Relaxed point defects in BaAgTeF (P4/nmm)

Each is one defect in a periodic cell, named by the atoms that it adds and removes. Nearby atoms may have rearranged, and its site needn't be the most stable one. Unless it was free, the lattice is the bulk crystal's, which may come from another functional.

One F vacancy (Ag12Ba12F11Te12, charge +1), relaxed in r2SCAN+rVV10:
47
Lattice="-4.529 9.0579 0 -4.529 0 -9.5441 -9.0579 -9.0579 0" pbc="T T T"
F -14.711 -3.437 -9.543
F -16.921 -1.075 -9.542
F -5.674 1.13 -9.537
F -10.177 5.662 -9.532
Ba -12.452 -3.409 -8.142
Ba -7.918 -3.404 -8.143
Ba -12.301 1.123 -8.073
Ba -7.923 1.131 -8.127
Ba -7.92 5.667 -8.134
Ba -12.593 -7.923 -8.035
Te -10.17 -5.747 -6.626
Te -14.701 -1.061 -6.629
Te -10.181 -1.17 -6.507
Te -5.679 -1.126 -6.505
Te -10.174 3.398 -6.512
Te -5.682 3.415 -6.494
Ag -12.405 -5.69 -4.822
Ag -10.227 -3.501 -4.806
Ag -12.494 -1.104 -4.789
Ag -10.18 1.114 -4.774
Ag -12.484 3.326 -4.805
Ag -10.152 5.667 -4.751
Ag -5.668 5.749 -4.808
Ag -7.876 7.941 -4.821
Ag -7.923 -1.049 -4.745
Ag -14.681 1.115 -4.721
Ag -5.717 1.146 -4.714
Ag -7.928 3.361 -4.727
Te -12.474 -3.412 -3.053
Te -7.942 -3.414 -3.074
Te -3.396 1.131 -3.025
Te -7.895 5.688 -3.021
Te -12.401 1.12 -2.937
Te -7.993 1.138 -2.897
Ba -10.194 -1.289 -1.506
Ba -10.198 3.546 -1.508
Ba -10.192 -5.681 -1.412
Ba -5.664 -1.125 -1.417
Ba -5.658 3.407 -1.403
Ba -5.654 7.926 -1.389
F -7.875 -5.716 -0.003
F -5.667 -3.371 -0.002
F -7.977 -1.1 -0.013
F -3.4 -1.133 0
F -5.625 1.132 -0.009
F -7.983 3.352 -0.011
F -3.394 3.405 -0.002

One F vacancy (Ag12Ba12F11Te12, charge -1), loosely relaxed in r2SCAN+rVV10:
47
Lattice="-4.529 9.0579 0 -4.529 0 -9.5441 -9.0579 -9.0579 0" pbc="T T T"
F -14.732 -3.446 -9.491
F -10.165 -3.352 -9.484
F -7.935 3.39 -9.525
F -10.181 5.654 -9.538
Ba -12.551 -7.9 -8.179
Ba -12.345 1.135 -8.197
Ba -12.453 -3.391 -8.08
Ba -7.899 -3.373 -8.093
Ba -7.912 1.118 -8.101
Ba -7.935 5.656 -8.092
Te -14.719 -0.976 -6.802
Te -10.17 -5.735 -6.723
Te -10.187 -1.154 -6.452
Te -5.644 -1.141 -6.485
Te -10.185 3.374 -6.494
Te -5.674 3.427 -6.445
Ag -8.013 -5.687 -4.804
Ag -12.333 -5.646 -4.848
Ag -10.179 -3.575 -4.838
Ag -5.715 -3.416 -4.75
Ag -12.602 -1.081 -4.803
Ag -14.658 1.139 -4.812
Ag -5.649 5.877 -4.821
Ag -7.755 7.903 -4.847
Ag -7.915 -1.066 -4.709
Ag -10.161 1.106 -4.707
Ag -5.828 1.137 -4.717
Ag -7.959 3.302 -4.708
Te -3.402 1.132 -3.098
Te -12.422 -3.401 -3.022
Te -7.963 -3.392 -3.01
Te -12.435 1.143 -2.961
Te -7.959 5.637 -3.021
Te -7.984 1.122 -2.843
Ba -5.626 3.418 -1.45
Ba -5.683 7.904 -1.466
Ba -10.223 -5.661 -1.439
Ba -5.632 -1.157 -1.44
Ba -10.211 -1.138 -1.277
Ba -10.179 3.411 -1.289
F -5.563 1.123 -0.055
F -1.205 1.118 -0.051
F -8 -5.604 -0.006
F -12.545 -1.172 -0.012
F -7.855 -1.19 -0.019
F -3.388 -1.132 -0.002
F -7.852 3.456 -0.006

One F vacancy (Ag12Ba12F11Te12, atomic moments summing to 0.3 μB), relaxed in r2SCAN+rVV10:
47
Lattice="-4.529 9.0579 0 -4.529 0 -9.5441 -9.0579 -9.0579 0" pbc="T T T"
F -14.722 -3.429 -9.522
F -10.178 -3.375 -9.523
F -10.182 5.655 -9.538
Ba -12.518 -7.922 -8.13
Ba -12.451 -3.404 -8.12
Ba -7.91 -3.392 -8.12
Ba -12.373 1.129 -8.146
Ba -7.919 1.13 -8.123
Ba -7.93 5.651 -8.119
Te -10.175 -5.713 -6.627
Te -14.713 -1.086 -6.627
Te -10.187 -1.151 -6.505
Te -5.659 -1.128 -6.519
Te -10.185 3.385 -6.518
Te -5.667 3.408 -6.494
Ag -12.395 -5.671 -4.817
Ag -10.2 -3.495 -4.807
Ag -5.655 -3.397 -4.758
Ag -12.503 -1.103 -4.791
Ag -7.917 -1.079 -4.751
Ag -14.678 1.128 -4.762
Ag -12.493 3.354 -4.797
Ag -5.664 5.756 -4.793
Ag -7.871 7.918 -4.814
Ag -10.179 1.115 -4.744
Ag -5.726 1.135 -4.728
Ag -7.938 3.36 -4.744
Te -12.45 -3.397 -3.039
Te -7.942 -3.406 -3.037
Te -12.435 1.13 -2.966
Te -3.394 1.125 -3.042
Te -7.919 5.666 -3.018
Te -7.959 1.132 -2.92
Ba -10.199 -5.662 -1.424
Ba -10.196 -1.187 -1.392
Ba -5.652 -1.142 -1.423
Ba -10.187 3.449 -1.4
Ba -5.646 3.407 -1.426
Ba -5.667 7.918 -1.415
F -7.943 -5.65 -0.006
F -12.475 -1.152 -0.004
F -7.911 -1.155 -0.011
F -3.395 -1.131 0.001
F -5.614 1.13 -0.023
F -1.157 1.129 -0.016
F -7.907 3.414 -0.009
F -3.397 3.397 -0.001
